Relaxed point defects in PrInPd2 (P63/mmc)

Each is one defect in a periodic cell, named by the atoms that it adds and removes. Nearby atoms may have rearranged, and its site needn't be the most stable one. Unless it was free, the lattice is the bulk crystal's, which may come from another functional.

One interstitial H atom (HIn6Pd12Pr6), relaxed in r2SCAN with the lattice free:
25
Lattice="6.9834 4.0114 0 0 8.0228 0 0 0 9.3108" pbc="T T T"
In 2.36 3.952 0.054
In 0.023 7.95 0.088
In 4.669 7.963 0.054
Pd 0.023 5.268 0.776
Pd 4.679 5.284 0.783
Pd 2.351 9.295 0.783
Pr 0.023 2.62 2.362
Pr 2.353 6.626 2.362
Pr 4.676 10.637 2.362
Pd 0.023 5.268 3.948
Pd 4.679 5.284 3.941
Pd 2.351 9.295 3.941
In 0.023 7.95 4.636
In 2.36 3.952 4.67
In 4.669 7.963 4.67
Pd 0.023 2.641 5.387
Pd 2.344 6.63 5.442
Pd 4.686 10.641 5.442
H 0.023 1.965 7.017
Pr 0.023 5.296 7.017
Pr 4.631 5.267 7.017
Pr 2.398 9.278 7.017
Pd 0.023 2.641 8.648
Pd 2.344 6.63 8.593
Pd 4.686 10.641 8.593
